Relaxed surfaces of Ti4TaN4 (I4/m)

Miller indices refer to the conventional cell with roughly a = 6.7 Å, c = 4.3 Å. A slab's termination, or an adsorbate's site, needn't be the most stable one. Unless it was free, the lattice is the bulk crystal's, which may come from another functional.

A (001) slab (16 N, 4 Ta and 16 Ti atoms), relaxed in r2SCAN:
36
Lattice="6.6822 0 0 0 6.6822 0 0 0 21.3244" pbc="T T F"
N 4.652 0.713 7.361
N 0.713 2.03 7.361
N 5.969 4.652 7.361
N 2.03 5.969 7.361
Ta 0 0 7.484
Ti 2.612 1.229 7.567
Ti 5.453 2.612 7.567
Ti 1.229 4.07 7.567
Ti 4.07 5.453 7.567
Ti 4.674 0.662 9.612
N 2.68 1.312 9.595
Ti 0.662 2.008 9.612
N 5.37 2.68 9.595
Ta 3.341 3.341 9.571
N 1.312 4.002 9.595
Ti 6.02 4.674 9.612
N 4.002 5.37 9.595
Ti 2.008 6.02 9.612
N 4.653 0.661 11.73
Ti 2.679 1.333 11.713
N 0.661 2.029 11.73
Ti 5.349 2.679 11.713
Ti 1.333 4.003 11.713
N 6.021 4.653 11.73
Ti 4.003 5.349 11.713
N 2.029 6.021 11.73
Ta 0 0 11.753
Ti 4.57 0.729 13.758
Ti 0.729 2.112 13.758
Ta 3.341 3.341 13.84
Ti 5.953 4.57 13.758
Ti 2.112 5.953 13.758
N 2.628 1.311 13.963
N 5.371 2.628 13.963
N 1.311 4.054 13.963
N 4.054 5.371 13.963

A (001) slab with H added as an adsorbate (1 H, 16 N, 4 Ta and 16 Ti atoms), relaxed in r2SCAN with the first 18 atoms held:
37
Lattice="6.6822 0 0 0 6.6822 0 0 0 21.3244" pbc="T T F"
N 4.652 0.713 6.111
N 0.713 2.03 6.111
N 5.969 4.652 6.111
N 2.03 5.969 6.111
Ta 0 0 6.234
Ti 2.612 1.229 6.317
Ti 5.453 2.612 6.317
Ti 1.229 4.07 6.317
Ti 4.07 5.453 6.317
N 2.68 1.312 8.345
N 5.37 2.68 8.345
Ta 3.341 3.341 8.321
N 1.312 4.002 8.345
N 4.002 5.37 8.345
Ti 4.674 0.662 8.362
Ti 0.662 2.008 8.362
Ti 6.02 4.674 8.362
Ti 2.008 6.02 8.362
Ta 0 0 10.474
N 4.649 0.66 10.48
Ti 2.681 1.334 10.459
N 0.66 2.033 10.48
Ti 5.348 2.681 10.459
Ti 1.334 4.001 10.459
N 6.022 4.649 10.48
Ti 4.001 5.348 10.46
N 2.033 6.022 10.48
H 6.681 0 12.533
Ti 4.575 0.72 12.503
Ti 0.72 2.106 12.503
Ti 5.962 4.575 12.503
Ti 2.106 5.963 12.503
Ta 3.341 3.341 12.593
N 2.633 1.318 12.71
N 5.364 2.633 12.71
N 1.318 4.048 12.71
N 4.048 5.364 12.71

A (001) slab with OH added as an adsorbate (1 H, 16 N, 1 O, 4 Ta and 16 Ti atoms), relaxed in r2SCAN with the first 18 atoms held:
38
Lattice="6.6822 0 0 0 6.6822 0 0 0 21.3244" pbc="T T F"
N 4.652 0.713 6.111
N 0.713 2.03 6.111
N 5.969 4.652 6.111
N 2.03 5.969 6.111
Ta 0 0 6.234
Ti 2.612 1.229 6.317
Ti 5.453 2.612 6.317
Ti 1.229 4.07 6.317
Ti 4.07 5.453 6.317
N 2.68 1.312 8.345
N 5.37 2.68 8.345
Ta 3.341 3.341 8.321
N 1.312 4.002 8.345
N 4.002 5.37 8.345
Ti 4.674 0.662 8.362
Ti 0.662 2.008 8.362
Ti 6.02 4.674 8.362
Ti 2.008 6.02 8.362
N 4.647 0.675 10.473
Ti 2.661 1.305 10.474
N 0.676 2.035 10.472
Ti 5.379 2.656 10.463
Ti 1.299 4.023 10.462
N 6.004 4.645 10.473
Ti 4.025 5.385 10.46
N 2.036 6.006 10.475
Ta 0.002 6.681 10.489
Ti 4.566 0.733 12.498
Ti 0.732 2.113 12.495
Ti 5.944 4.565 12.496
Ti 2.113 5.948 12.5
N 2.62 1.296 12.717
N 5.378 2.624 12.682
N 1.301 4.056 12.68
N 4.052 5.371 12.694
Ta 3.338 3.336 12.877
O 3.339 3.349 14.82
H 3.074 2.624 15.388

A (001) slab with OH added as an adsorbate (1 H, 16 N, 1 O, 4 Ta and 16 Ti atoms), relaxed in r2SCAN with the first 18 atoms held:
38
Lattice="6.6822 0 0 0 6.6822 0 0 0 21.3244" pbc="T T F"
N 4.652 0.713 6.111
N 0.713 2.03 6.111
N 5.969 4.652 6.111
N 2.03 5.969 6.111
Ta 0 0 6.234
Ti 2.612 1.229 6.317
Ti 5.453 2.612 6.317
Ti 1.229 4.07 6.317
Ti 4.07 5.453 6.317
N 2.68 1.312 8.345
N 5.37 2.68 8.345
Ta 3.341 3.341 8.321
N 1.312 4.002 8.345
N 4.002 5.37 8.345
Ti 4.674 0.662 8.362
Ti 0.662 2.008 8.362
Ti 6.02 4.674 8.362
Ti 2.008 6.02 8.362
Ta 0 0 10.46
N 4.65 0.662 10.485
Ti 2.682 1.333 10.462
N 0.662 2.031 10.485
Ti 5.349 2.682 10.461
Ti 1.333 4 10.462
N 6.02 4.65 10.485
Ti 3.999 5.349 10.462
N 2.031 6.02 10.485
Ti 4.628 0.693 12.514
Ti 0.69 2.051 12.515
Ti 5.989 4.626 12.513
Ti 2.053 5.991 12.515
Ta 3.338 3.341 12.566
N 2.665 1.314 12.701
N 5.366 2.665 12.701
N 1.312 4.017 12.703
N 4.016 5.368 12.703
O 0.004 0.013 13.628
H 0.006 0.018 14.597

A (001) slab (16 N, 4 Ta and 16 Ti atoms), relaxed in HSE06+D4 with the first 18 atoms held:
36
Lattice="6.6822 0 0 0 6.6822 0 0 0 21.3244" pbc="T T F"
N 4.652 0.713 6.111
N 0.713 2.03 6.111
N 5.969 4.652 6.111
N 2.03 5.969 6.111
Ta 0 0 6.234
Ti 2.612 1.229 6.317
Ti 5.453 2.612 6.317
Ti 1.229 4.07 6.317
Ti 4.07 5.453 6.317
N 2.68 1.312 8.345
N 5.37 2.68 8.345
Ta 3.341 3.341 8.321
N 1.312 4.002 8.345
N 4.002 5.37 8.345
Ti 4.674 0.662 8.362
Ti 0.662 2.008 8.362
Ti 6.02 4.674 8.362
Ti 2.008 6.02 8.362
N 4.649 0.668 10.437
Ti 2.672 1.315 10.423
N 0.668 2.033 10.437
Ti 5.367 2.672 10.423
Ti 1.315 4.01 10.423
N 6.014 4.649 10.437
Ti 4.01 5.367 10.423
N 2.033 6.014 10.437
Ta 0 0 10.475
Ti 4.553 0.746 12.445
Ti 0.746 2.129 12.445
Ti 5.936 4.553 12.445
Ti 2.129 5.936 12.445
Ta 3.341 3.341 12.523
N 2.623 1.306 12.638
N 5.376 2.623 12.638
N 1.306 4.059 12.638
N 4.059 5.376 12.638

A (001) slab with H added as an adsorbate (1 H, 16 N, 4 Ta and 16 Ti atoms), relaxed in HSE06+D4 with the first 18 atoms held:
37
Lattice="6.6822 0 0 0 6.6822 0 0 0 21.3244" pbc="T T F"
N 4.652 0.713 6.111
N 0.713 2.03 6.111
N 5.969 4.652 6.111
N 2.03 5.969 6.111
Ta 0 0 6.234
Ti 2.612 1.229 6.317
Ti 5.453 2.612 6.317
Ti 1.229 4.07 6.317
Ti 4.07 5.453 6.317
N 2.68 1.312 8.345
N 5.37 2.68 8.345
Ta 3.341 3.341 8.321
N 1.312 4.002 8.345
N 4.002 5.37 8.345
Ti 4.674 0.662 8.362
Ti 0.662 2.008 8.362
Ti 6.02 4.674 8.362
Ti 2.008 6.02 8.362
Ta 0 0 10.439
N 4.648 0.67 10.438
Ti 2.681 1.317 10.418
N 0.67 2.035 10.438
Ti 5.365 2.681 10.418
Ti 1.317 4.001 10.418
N 6.012 4.647 10.438
Ti 4.001 5.365 10.419
N 2.035 6.012 10.438
Ti 4.571 0.728 12.445
Ti 0.727 2.11 12.445
Ti 5.954 4.572 12.445
Ti 2.11 5.955 12.445
H 6.681 0 12.515
Ta 3.341 3.341 12.487
N 2.633 1.31 12.625
N 5.372 2.633 12.625
N 1.31 4.049 12.625
N 4.049 5.372 12.625

A (001) slab with OH added as an adsorbate (1 H, 16 N, 1 O, 4 Ta and 16 Ti atoms), relaxed in HSE06+D4 with the first 18 atoms held:
38
Lattice="6.6822 0 0 0 6.6822 0 0 0 21.3244" pbc="T T F"
N 4.652 0.713 6.111
N 0.713 2.03 6.111
N 5.969 4.652 6.111
N 2.03 5.969 6.111
Ta 0 0 6.234
Ti 2.612 1.229 6.317
Ti 5.453 2.612 6.317
Ti 1.229 4.07 6.317
Ti 4.07 5.453 6.317
N 2.68 1.312 8.345
N 5.37 2.68 8.345
Ta 3.341 3.341 8.321
N 1.312 4.002 8.345
N 4.002 5.37 8.345
Ti 4.674 0.662 8.362
Ti 0.662 2.008 8.362
Ti 6.02 4.674 8.362
Ti 2.008 6.02 8.362
N 4.643 0.679 10.429
Ti 2.652 1.285 10.438
N 0.68 2.038 10.429
Ti 5.398 2.649 10.426
Ti 1.277 4.029 10.426
N 5.998 4.642 10.43
Ti 4.029 5.402 10.425
N 2.038 6.001 10.432
Ta 0 6.681 10.451
Ti 4.547 0.757 12.435
Ti 0.755 2.131 12.433
Ti 5.918 4.546 12.433
Ti 2.131 5.924 12.438
N 2.613 1.287 12.642
N 5.388 2.616 12.607
N 1.29 4.062 12.605
N 4.058 5.382 12.617
Ta 3.338 3.334 12.771
O 3.349 3.367 14.714
H 3.065 2.658 15.289

A (001) slab with OH added as an adsorbate (1 H, 16 N, 1 O, 4 Ta and 16 Ti atoms), relaxed in HSE06+D4 with the first 18 atoms held:
38
Lattice="6.6822 0 0 0 6.6822 0 0 0 21.3244" pbc="T T F"
N 4.652 0.713 6.111
N 0.713 2.03 6.111
N 5.969 4.652 6.111
N 2.03 5.969 6.111
Ta 0 0 6.234
Ti 2.612 1.229 6.317
Ti 5.453 2.612 6.317
Ti 1.229 4.07 6.317
Ti 4.07 5.453 6.317
N 2.68 1.312 8.345
N 5.37 2.68 8.345
Ta 3.341 3.341 8.321
N 1.312 4.002 8.345
N 4.002 5.37 8.345
Ti 4.674 0.662 8.362
Ti 0.662 2.008 8.362
Ti 6.02 4.674 8.362
Ti 2.008 6.02 8.362
Ta 0 0 10.428
Ti 2.681 1.321 10.418
Ti 5.362 2.68 10.417
Ti 1.321 4.001 10.419
Ti 4.001 5.362 10.418
N 4.649 0.668 10.451
N 0.668 2.033 10.452
N 6.014 4.649 10.451
N 2.033 6.014 10.452
Ti 4.624 0.682 12.444
Ti 0.679 2.056 12.446
Ta 3.34 3.342 12.432
Ti 6 4.62 12.443
Ti 2.059 6.003 12.446
N 2.663 1.306 12.614
N 5.375 2.662 12.614
N 1.305 4.021 12.616
N 4.022 5.377 12.616
O 0.009 0.022 13.592
H 0.012 0.03 14.558

A (001) slab with H added as an adsorbate (1 H, 20 N, 5 Ta and 20 Ti atoms), relaxed in r2SCAN with the first 27 atoms held:
46
Lattice="6.6822 0 0 0 6.6822 0 0 0 23.4659" pbc="T T F"
N 4.651 0.716 6.113
N 0.716 2.031 6.113
N 5.966 4.651 6.113
N 2.031 5.966 6.113
Ta 0 0 6.257
Ti 2.616 1.229 6.328
Ti 5.454 2.616 6.328
Ti 1.229 4.066 6.328
Ti 4.066 5.454 6.328
Ta 3.341 3.341 8.327
Ti 4.675 0.658 8.365
N 2.682 1.316 8.36
Ti 0.658 2.007 8.365
N 5.366 2.682 8.36
N 1.316 4 8.36
Ti 6.024 4.675 8.365
N 4 5.366 8.36
Ti 2.007 6.024 8.365
Ta 0 0 10.483
N 4.651 0.687 10.483
Ti 2.662 1.287 10.483
N 0.687 2.031 10.483
Ti 5.395 2.662 10.483
Ti 1.287 4.02 10.483
N 5.996 4.651 10.483
Ti 4.02 5.395 10.483
N 2.031 5.996 10.483
Ti 4.672 0.657 12.601
N 2.682 1.313 12.609
Ti 0.658 2.01 12.601
N 5.37 2.682 12.609
Ta 3.341 3.341 12.607
N 1.313 4 12.609
Ti 6.025 4.672 12.601
N 4.001 5.369 12.609
Ti 2.01 6.025 12.601
Ti 2.622 1.234 14.64
Ti 5.448 2.621 14.64
H 3.342 3.342 14.635
Ti 1.235 4.061 14.64
Ti 4.061 5.447 14.64
Ta 0 0 14.719
N 4.66 0.71 14.851
N 0.71 2.022 14.851
N 5.973 4.659 14.851
N 2.023 5.972 14.851

A (001) slab with OH added as an adsorbate (1 H, 20 N, 1 O, 5 Ta and 20 Ti atoms), relaxed in r2SCAN with the first 27 atoms held:
47
Lattice="6.6822 0 0 0 6.6822 0 0 0 23.4659" pbc="T T F"
N 4.651 0.716 6.113
N 0.716 2.031 6.113
N 5.966 4.651 6.113
N 2.031 5.966 6.113
Ta 0 0 6.257
Ti 2.616 1.229 6.328
Ti 5.454 2.616 6.328
Ti 1.229 4.066 6.328
Ti 4.066 5.454 6.328
Ta 3.341 3.341 8.327
Ti 4.675 0.658 8.365
N 2.682 1.316 8.36
Ti 0.658 2.007 8.365
N 5.366 2.682 8.36
N 1.316 4 8.36
Ti 6.024 4.675 8.365
N 4 5.366 8.36
Ti 2.007 6.024 8.365
Ta 0 0 10.483
N 4.651 0.687 10.483
Ti 2.662 1.287 10.483
N 0.687 2.031 10.483
Ti 5.395 2.662 10.483
Ti 1.287 4.02 10.483
N 5.996 4.651 10.483
Ti 4.02 5.395 10.483
N 2.031 5.996 10.483
Ti 4.673 0.654 12.605
N 2.68 1.315 12.613
Ti 0.654 2.01 12.605
N 5.367 2.68 12.614
Ta 3.341 3.341 12.601
N 1.315 4.002 12.613
Ti 6.028 4.673 12.604
N 4.002 5.367 12.613
Ti 2.01 6.028 12.604
Ta 6.68 0.001 14.69
Ti 2.656 1.29 14.652
Ti 5.391 2.658 14.654
Ti 1.295 4.026 14.653
Ti 4.025 5.387 14.655
N 4.652 0.678 14.849
N 0.679 2.028 14.849
N 6.006 4.654 14.847
N 2.027 6.005 14.847
O 3.347 3.358 15.776
H 3.347 3.365 16.746

A (001) slab with OH added as an adsorbate (1 H, 20 N, 1 O, 5 Ta and 20 Ti atoms), relaxed in r2SCAN with the first 27 atoms held:
47
Lattice="6.6822 0 0 0 6.6822 0 0 0 23.4659" pbc="T T F"
N 4.651 0.716 6.113
N 0.716 2.031 6.113
N 5.966 4.651 6.113
N 2.031 5.966 6.113
Ta 0 0 6.257
Ti 2.616 1.229 6.328
Ti 5.454 2.616 6.328
Ti 1.229 4.066 6.328
Ti 4.066 5.454 6.328
Ta 3.341 3.341 8.327
Ti 4.675 0.658 8.365
N 2.682 1.316 8.36
Ti 0.658 2.007 8.365
N 5.366 2.682 8.36
N 1.316 4 8.36
Ti 6.024 4.675 8.365
N 4 5.366 8.36
Ti 2.007 6.024 8.365
Ta 0 0 10.483
N 4.651 0.687 10.483
Ti 2.662 1.287 10.483
N 0.687 2.031 10.483
Ti 5.395 2.662 10.483
Ti 1.287 4.02 10.483
N 5.996 4.651 10.483
Ti 4.02 5.395 10.483
N 2.031 5.996 10.483
Ti 4.647 0.674 12.602
N 2.668 1.307 12.6
Ti 0.676 2.036 12.6
N 5.374 2.669 12.602
Ta 3.342 3.34 12.627
N 1.309 4.011 12.599
Ti 6.008 4.651 12.611
N 4.012 5.373 12.599
Ti 2.032 6.004 12.602
Ti 2.603 1.219 14.625
Ti 5.458 2.605 14.629
Ti 1.223 4.072 14.626
Ti 4.073 5.456 14.624
N 4.639 0.718 14.825
N 0.716 2.033 14.84
N 2.04 5.958 14.827
N 5.958 4.635 14.86
Ta 6.679 6.677 15.005
O -0.001 0.013 16.954
H 6.414 5.966 17.515

A (001) slab with CO added as an adsorbate (1 C, 20 N, 1 O, 5 Ta and 20 Ti atoms), relaxed in r2SCAN with the first 27 atoms held:
47
Lattice="6.6822 0 0 0 6.6822 0 0 0 23.4659" pbc="T T F"
N 4.651 0.716 6.113
N 0.716 2.031 6.113
N 5.966 4.651 6.113
N 2.031 5.966 6.113
Ta 0 0 6.257
Ti 2.616 1.229 6.328
Ti 5.454 2.616 6.328
Ti 1.229 4.066 6.328
Ti 4.066 5.454 6.328
Ta 3.341 3.341 8.327
Ti 4.675 0.658 8.365
N 2.682 1.316 8.36
Ti 0.658 2.007 8.365
N 5.366 2.682 8.36
N 1.316 4 8.36
Ti 6.024 4.675 8.365
N 4 5.366 8.36
Ti 2.007 6.024 8.365
Ta 0 0 10.483
N 4.651 0.687 10.483
Ti 2.662 1.287 10.483
N 0.687 2.031 10.483
Ti 5.395 2.662 10.483
Ti 1.287 4.02 10.483
N 5.996 4.651 10.483
Ti 4.02 5.395 10.483
N 2.031 5.996 10.483
Ti 4.683 0.654 12.602
N 2.686 1.329 12.601
Ti 0.642 2.004 12.586
N 5.372 2.68 12.631
N 1.332 4.001 12.591
Ti 6.044 4.67 12.597
N 4.012 5.375 12.642
Ti 2.014 6.045 12.605
Ta 3.361 3.351 12.709
Ti 2.626 1.274 14.626
Ti 1.271 4.005 14.611
Ti 5.363 2.694 14.704
N 6.038 4.71 14.748
Ti 4.024 5.369 14.714
Ta 6.676 6.681 14.67
N 4.646 0.658 14.82
N 0.63 2.003 14.793
N 1.993 5.981 14.846
C 3.226 3.271 14.991
O 4.078 3.721 15.976

A (001) slab (16 N, 4 Ta and 16 Ti atoms), relaxed in RPBE:
36
Lattice="6.7474 0 0 0 6.7474 0 0 0 21.396" pbc="T T F"
N 4.702 0.722 7.353
N 0.722 2.045 7.353
N 6.026 4.702 7.353
N 2.045 6.026 7.353
Ta 0 0 7.483
Ti 2.632 1.234 7.576
Ti 5.514 2.632 7.576
Ti 1.234 4.115 7.576
Ti 4.115 5.514 7.576
Ti 4.707 0.679 9.636
N 2.703 1.327 9.622
Ti 0.679 2.041 9.636
N 5.42 2.703 9.622
Ta 3.374 3.374 9.592
N 1.327 4.044 9.622
Ti 6.069 4.707 9.636
N 4.044 5.42 9.622
Ti 2.041 6.069 9.636
Ta 0 0 11.804
N 4.701 0.671 11.774
Ti 2.695 1.333 11.76
N 0.671 2.047 11.774
Ti 5.414 2.695 11.76
Ti 1.333 4.052 11.76
N 6.077 4.701 11.774
Ti 4.052 5.414 11.76
N 2.047 6.077 11.774
Ti 4.607 0.742 13.82
Ti 0.742 2.14 13.82
Ti 6.006 4.607 13.82
Ti 2.14 6.006 13.82
Ta 3.374 3.374 13.913
N 2.652 1.329 14.043
N 5.419 2.652 14.043
N 1.329 4.096 14.043
N 4.096 5.419 14.043

A (001) slab with N added as an adsorbate (17 N, 4 Ta and 16 Ti atoms), relaxed in RPBE with the first 18 atoms held:
37
Lattice="6.7474 0 0 0 6.7474 0 0 0 21.396" pbc="T T F"
N 4.702 0.722 6.103
N 0.722 2.045 6.103
N 6.026 4.702 6.103
N 2.045 6.026 6.103
Ta 0 0 6.233
Ti 2.632 1.234 6.326
Ti 5.514 2.632 6.326
Ti 1.234 4.115 6.326
Ti 4.115 5.514 6.326
Ta 3.374 3.374 8.342
Ti 4.707 0.679 8.386
N 2.703 1.327 8.372
Ti 0.679 2.041 8.386
N 5.42 2.703 8.372
N 1.327 4.044 8.372
Ti 6.069 4.707 8.386
N 4.044 5.42 8.372
Ti 2.041 6.069 8.386
N 4.705 0.671 10.519
Ti 2.716 1.341 10.506
N 0.671 2.043 10.519
Ti 5.406 2.716 10.506
Ti 1.342 4.031 10.506
N 6.077 4.705 10.52
Ti 4.031 5.406 10.506
N 2.043 6.076 10.519
Ta 0 0 10.577
Ti 4.708 0.688 12.549
Ti 0.687 2.039 12.549
Ti 6.06 4.708 12.549
Ti 2.04 6.06 12.549
Ta 3.373 3.374 12.613
N 0 0 12.752
N 2.687 1.345 12.767
N 5.402 2.687 12.767
N 1.345 4.061 12.767
N 4.06 5.402 12.767

A (001) slab with CO added as an adsorbate (1 C, 16 N, 1 O, 4 Ta and 16 Ti atoms), relaxed in RPBE with the first 18 atoms held:
38
Lattice="6.7474 0 0 0 6.7474 0 0 0 21.396" pbc="T T F"
N 4.702 0.722 6.103
N 0.722 2.045 6.103
N 6.026 4.702 6.103
N 2.045 6.026 6.103
Ta 0 0 6.233
Ti 2.632 1.234 6.326
Ti 5.514 2.632 6.326
Ti 1.234 4.115 6.326
Ti 4.115 5.514 6.326
Ta 3.374 3.374 8.342
Ti 4.707 0.679 8.386
N 2.703 1.327 8.372
Ti 0.679 2.041 8.386
N 5.42 2.703 8.372
N 1.327 4.044 8.372
Ti 6.069 4.707 8.386
N 4.044 5.42 8.372
Ti 2.041 6.069 8.386
N 4.717 0.673 10.507
Ti 2.712 1.326 10.503
Ti 5.424 2.712 10.508
Ti 1.331 4.055 10.504
N 6.077 4.714 10.518
Ti 4.039 5.414 10.492
N 2.051 6.075 10.546
Ta 0.018 0.011 10.634
N 0.684 2.056 10.558
Ti 4.657 0.679 12.54
Ti 0.699 2.055 12.639
Ta 3.372 3.373 12.613
Ti 6.017 4.666 12.555
Ti 2.045 6.085 12.629
N 2.724 1.39 12.681
N 4.009 5.392 12.726
N 5.379 2.676 12.786
N 1.327 4.036 12.753
C 6.635 6.681 12.946
O 0.742 0.383 13.939

A (001) slab with CO added as an adsorbate (1 C, 16 N, 1 O, 4 Ta and 16 Ti atoms), relaxed in RPBE with the first 18 atoms held:
38
Lattice="6.7474 0 0 0 6.7474 0 0 0 21.396" pbc="T T F"
N 4.702 0.722 6.103
N 0.722 2.045 6.103
N 6.026 4.702 6.103
N 2.045 6.026 6.103
Ta 0 0 6.233
Ti 2.632 1.234 6.326
Ti 5.514 2.632 6.326
Ti 1.234 4.115 6.326
Ti 4.115 5.514 6.326
Ta 3.374 3.374 8.342
Ti 4.707 0.679 8.386
N 2.703 1.327 8.372
Ti 0.679 2.041 8.386
N 5.42 2.703 8.372
N 1.327 4.044 8.372
Ti 6.069 4.707 8.386
N 4.044 5.42 8.372
Ti 2.041 6.069 8.386
N 4.701 0.659 10.543
Ti 2.692 1.35 10.508
N 0.659 2.046 10.543
Ti 5.398 2.692 10.508
Ti 1.35 4.056 10.508
N 6.088 4.701 10.543
Ti 4.056 5.398 10.508
N 2.046 6.088 10.543
Ta 0 0 10.691
Ti 4.612 0.754 12.577
Ti 0.754 2.136 12.577
Ti 5.993 4.612 12.577
Ti 2.136 5.993 12.577
C 0 0 12.732
Ta 3.374 3.374 12.679
N 2.662 1.351 12.791
N 5.397 2.662 12.791
N 1.351 4.086 12.791
N 4.086 5.397 12.791
O 0 0 14.048
